Relaxed surfaces of BSe (P-3m1)

Miller indices refer to the conventional cell with roughly a = 3.2 Å, c = 6.9 Å. A slab's termination, or an adsorbate's site, needn't be the most stable one. Unless it was free, the lattice is the bulk crystal's, which may come from another functional.

A (0001) slab (4 B and 4 Se atoms), relaxed in r2SCAN+rVV10:
8
Lattice="3.2245 0 0 -1.6122 2.7925 0 0 0 24.3131" pbc="T T F"
Se 1.612 0.931 6.793
B 0 0 7.716
B 0 0 9.396
Se 0 1.862 10.319
Se 1.612 0.931 13.994
B 0 0 14.917
B 0 0 16.597
Se 0 1.862 17.52

A (0001) slab (6 B and 6 Se atoms), relaxed in r2SCAN+rVV10 with the first 4 atoms held:
12
Lattice="3.2245 0 0 -1.6122 2.7925 0 0 0 31.2396" pbc="T T F"
Se 1.612 0.931 13.876
B 0 0 14.781
B 0 0 16.458
Se 0 1.862 17.363
Se 1.612 0.931 6.678
B 0 0 7.601
B 0 0 9.282
Se 0 1.862 10.205
Se 1.612 0.931 21.035
B 0 0 21.958
B 0 0 23.639
Se 0 1.862 24.562
